Relaxed structures: Fm-3m Pt(110) on I41/amd LuVO4(100)

8 cells of Pt(110) on 2 of LuVO4(100), with [1-12] along [01-1]; the film is strained by +2.9% and −4.6% in the plane and +1.6% along its normal. The learned potential PET-MAD placed the film on the substrate, for up to three pairs of terminations. DFT then relaxed up to 6 Å on each side of the interface, with the rest of the substrate held and the rest of the film rigid, and the same atoms of each slab alone.

The interface (Lu24O96Pt72V24), relaxed in r2SCAN+rVV10:
216
Lattice="6.1948 6.9453 0 -6.1948 6.9453 0 0 0 46.08" pbc="T T F"
O -1.189 3.467 6.676
O -0.354 6.947 6.676
O 5.841 6.947 6.676
O -1.189 10.412 6.676
O 1.124 2.176 7.805
O 1.127 4.762 7.803
O -2.665 5.65 7.804
O 3.53 5.65 7.804
O -2.669 8.234 7.809
O 3.526 8.234 7.809
O 1.124 9.121 7.805
O 1.127 11.708 7.803
V -0.02 3.471 7.851
V -1.52 6.943 7.853
V 4.675 6.943 7.853
V -0.02 10.416 7.851
Lu -3.068 3.471 8.011
Lu -4.668 6.943 8.011
Lu 1.526 6.943 8.011
Lu -3.068 10.416 8.011
O -1.06 3.471 9.237
O -0.482 6.94 9.24
O 5.713 6.94 9.24
O -1.06 10.416 9.237
O 2.656 3.472 10.132
O -4.199 6.941 10.134
O 1.995 6.941 10.134
O 2.656 10.417 10.132
O 0.476 2.168 11.442
Lu -1.523 3.473 11.412
V 1.562 3.473 11.443
O 0.471 4.775 11.444
O -2.021 5.638 11.448
O 4.173 5.638 11.448
V -3.106 6.945 11.445
Lu -0.019 6.947 11.415
V 3.088 6.945 11.445
Lu 6.176 6.947 11.415
O -2.017 8.249 11.443
O 4.177 8.249 11.443
O 0.476 9.113 11.442
Lu -1.523 10.418 11.412
V 1.562 10.418 11.443
O 0.471 11.72 11.444
O 2.644 3.473 12.752
O -4.192 6.945 12.752
O 2.002 6.945 12.752
O 2.644 10.418 12.752
O -1.095 3.473 13.605
O -0.454 6.945 13.605
O 5.741 6.945 13.605
O -1.095 10.418 13.605
O 1.095 2.163 14.915
Lu -3.097 3.473 14.915
V 0 3.473 14.915
Lu 3.097 3.473 14.915
O 1.095 4.782 14.915
O -2.644 5.636 14.915
O 3.551 5.636 14.915
Lu -4.646 6.945 14.915
V -1.549 6.945 14.915
Lu 1.549 6.945 14.915
V 4.646 6.945 14.915
O -2.644 8.255 14.915
O 3.551 8.255 14.915
O 1.095 9.108 14.915
V 0 10.418 14.915
O 1.095 11.728 14.915
O -1.095 3.473 16.225
O -0.454 6.945 16.225
O 5.741 6.945 16.225
O -1.095 10.418 16.225
O 2.644 3.473 17.078
O -4.192 6.945 17.078
O 2.002 6.945 17.078
O 2.644 10.418 17.078
Lu 0 0 18.388
O 0.454 2.163 18.388
Lu -1.549 3.473 18.388
V 1.549 3.473 18.388
O 0.454 4.782 18.388
O -2.002 5.636 18.388
O 4.192 5.636 18.388
V -3.097 6.945 18.388
Lu 0 6.945 18.388
V 3.097 6.945 18.388
O -2.002 8.255 18.388
O 4.192 8.255 18.388
O 0.454 9.108 18.388
Lu -1.549 10.418 18.388
V 1.549 10.418 18.388
O 0.454 11.728 18.388
O 2.644 3.473 19.697
O -4.192 6.945 19.697
O 2.002 6.945 19.697
O 2.644 10.418 19.697
O -1.095 3.473 20.551
O -0.454 6.945 20.551
O 5.741 6.945 20.551
O -1.095 10.418 20.551
O 3.547 5.642 21.841
V 4.643 6.946 21.845
O 3.554 8.254 21.844
V 0.01 10.424 21.847
O 1.103 11.726 21.83
O 1.088 2.17 21.862
Lu -3.101 3.476 21.868
V -0.013 3.471 21.868
Lu 3.097 3.475 21.852
O 1.081 4.776 21.864
O -2.638 5.644 21.855
Lu -4.636 6.949 21.871
V -1.542 6.945 21.869
Lu 1.548 6.942 21.863
O -2.639 8.25 21.873
O 1.094 9.113 21.854
O 5.766 6.942 23.132
O -1.133 3.47 23.164
O -0.459 6.933 23.19
O -1.079 10.447 23.16
O 2.677 3.479 23.993
O -4.195 6.888 24.042
O 2.04 6.971 23.997
O 2.585 10.459 24.02
O 0.483 2.19 25.244
O 0.425 4.792 25.215
Lu -0.003 0.004 25.258
Lu -1.501 3.46 25.349
V 1.563 3.518 25.297
O 4.252 5.648 25.263
V 3.125 6.941 25.308
O 4.253 8.236 25.312
O 0.394 9.095 25.303
Lu -1.55 10.422 25.281
Lu -0.057 6.93 25.372
V -3.155 6.957 25.406
O -2.028 8.251 25.355
V 1.546 10.363 25.362
O -2.055 5.627 25.48
O 0.464 11.701 25.509
O 2.751 3.614 26.531
O 1.893 6.878 26.526
O -4.365 7.085 26.609
O 2.778 10.168 26.551
Pt 0.457 0.718 28.149
Pt -0.26 3.352 28.212
Pt 3.646 4.134 28.291
Pt -0.954 5.969 28.258
Pt 2.862 6.83 28.332
Pt -1.724 8.512 28.311
Pt 2.154 9.486 28.404
Pt 1.347 12.048 28.467
Pt 1.338 5.009 29.539
Pt 5.214 5.881 29.498
Pt 4.577 8.5 29.523
Pt 2.107 2.376 29.555
Pt -2.391 4.188 29.633
Pt -3.209 6.768 29.644
Pt 0.591 7.648 29.579
Pt -0.189 10.239 29.6
Pt 3.04 6.683 30.971
Pt -5.496 7.525 31.018
Pt 2.289 9.276 31.026
Pt -2.418 11.02 30.999
Pt -0.044 3.2 31.058
Pt -0.802 5.815 31.09
Pt -1.607 8.421 31.073
Pt 1.519 11.876 31.11
Pt -2.294 4.011 32.446
Pt 1.579 4.892 32.416
Pt -3.077 6.636 32.45
Pt 0.818 7.497 32.422
Pt 4.655 8.345 32.404
Pt -3.87 9.23 32.416
Pt 0.006 10.098 32.431
Pt -0.78 12.695 32.389
Pt 0.053 3.126 33.843
Pt -0.722 5.73 33.843
Pt 3.15 6.598 33.843
Pt -5.368 7.466 33.843
Pt -1.496 8.335 33.843
Pt 2.376 9.203 33.843
Pt -2.271 10.939 33.843
Pt 1.601 11.807 33.843
Pt -2.27 3.993 35.227
Pt 1.602 4.861 35.227
Pt -3.044 6.597 35.227
Pt 0.827 7.465 35.227
Pt 4.699 8.334 35.227
Pt -3.819 9.202 35.227
Pt 0.053 10.07 35.227
Pt -0.721 12.675 35.227
Pt 0.055 3.124 36.638
Pt -0.719 5.729 36.638
Pt 3.153 6.597 36.638
Pt -5.365 7.465 36.638
Pt -1.494 8.333 36.638
Pt 2.378 9.201 36.638
Pt -2.268 10.938 36.638
Pt 1.604 11.806 36.638
Pt -2.264 3.993 38.126
Pt 1.608 4.861 38.126
Pt -3.038 6.597 38.126
Pt 0.834 7.466 38.126
Pt 4.706 8.334 38.126
Pt -3.812 9.202 38.126
Pt 0.059 10.07 38.126
Pt -0.715 12.675 38.126
Pt 0.059 3.125 39.355
Pt -0.716 5.73 39.355
Pt 3.156 6.598 39.355
Pt -5.362 7.466 39.355
Pt -1.49 8.334 39.355
Pt 2.382 9.202 39.355
Pt -2.264 10.939 39.355
Pt 1.607 11.807 39.355

The strained slab of Fm-3m Pt(110) alone (Pt72), relaxed in r2SCAN+rVV10:
72
Lattice="6.1948 6.9453 0 -6.1948 6.9453 0 0 0 25.6" pbc="T T F"
Pt 0.221 2.986 7.332
Pt -0.553 5.59 7.332
Pt 3.318 6.458 7.332
Pt -5.2 7.326 7.332
Pt -1.328 8.195 7.332
Pt 2.544 9.063 7.332
Pt -2.102 10.799 7.332
Pt 1.769 11.667 7.332
Pt -2.14 3.888 8.527
Pt 1.732 4.756 8.528
Pt -2.914 6.492 8.527
Pt 0.957 7.361 8.528
Pt 4.829 8.229 8.527
Pt -3.689 9.097 8.527
Pt 0.183 9.965 8.528
Pt -0.592 12.57 8.528
Pt 0.087 3.1 10.038
Pt -0.688 5.704 10.038
Pt 3.184 6.573 10.038
Pt -5.333 7.441 10.038
Pt -1.462 8.309 10.038
Pt 2.41 9.177 10.038
Pt -2.236 10.913 10.038
Pt 1.636 11.782 10.038
Pt -2.284 4.003 11.389
Pt 1.587 4.872 11.389
Pt -3.059 6.608 11.389
Pt 0.813 7.476 11.389
Pt 4.685 8.344 11.389
Pt -3.833 9.213 11.389
Pt 0.039 10.081 11.39
Pt -0.736 12.685 11.39
Pt 0.016 3.148 12.806
Pt -0.758 5.752 12.806
Pt 3.113 6.62 12.806
Pt -5.404 7.489 12.806
Pt -1.533 8.357 12.806
Pt 2.339 9.225 12.806
Pt -2.307 10.961 12.806
Pt 1.565 11.829 12.806
Pt -2.307 4.015 14.191
Pt 1.565 4.883 14.191
Pt -3.081 6.619 14.191
Pt 0.791 7.488 14.191
Pt 4.662 8.356 14.191
Pt -3.856 9.224 14.191
Pt 0.016 10.092 14.191
Pt -0.758 12.697 14.191
Pt 0.019 3.146 15.601
Pt -0.756 5.751 15.601
Pt 3.116 6.619 15.601
Pt -5.402 7.487 15.601
Pt -1.53 8.355 15.601
Pt 2.342 9.223 15.601
Pt -2.305 10.96 15.601
Pt 1.567 11.828 15.601
Pt -2.3 4.015 17.09
Pt 1.571 4.883 17.09
Pt -3.075 6.62 17.09
Pt 0.797 7.488 17.09
Pt 4.669 8.356 17.09
Pt -3.849 9.224 17.09
Pt 0.023 10.092 17.09
Pt -0.752 12.697 17.09
Pt 0.022 3.147 18.319
Pt -0.752 5.752 18.319
Pt 3.119 6.62 18.319
Pt -5.399 7.488 18.319
Pt -1.527 8.356 18.319
Pt 2.345 9.224 18.319
Pt -2.301 10.961 18.319
Pt 1.571 11.829 18.319
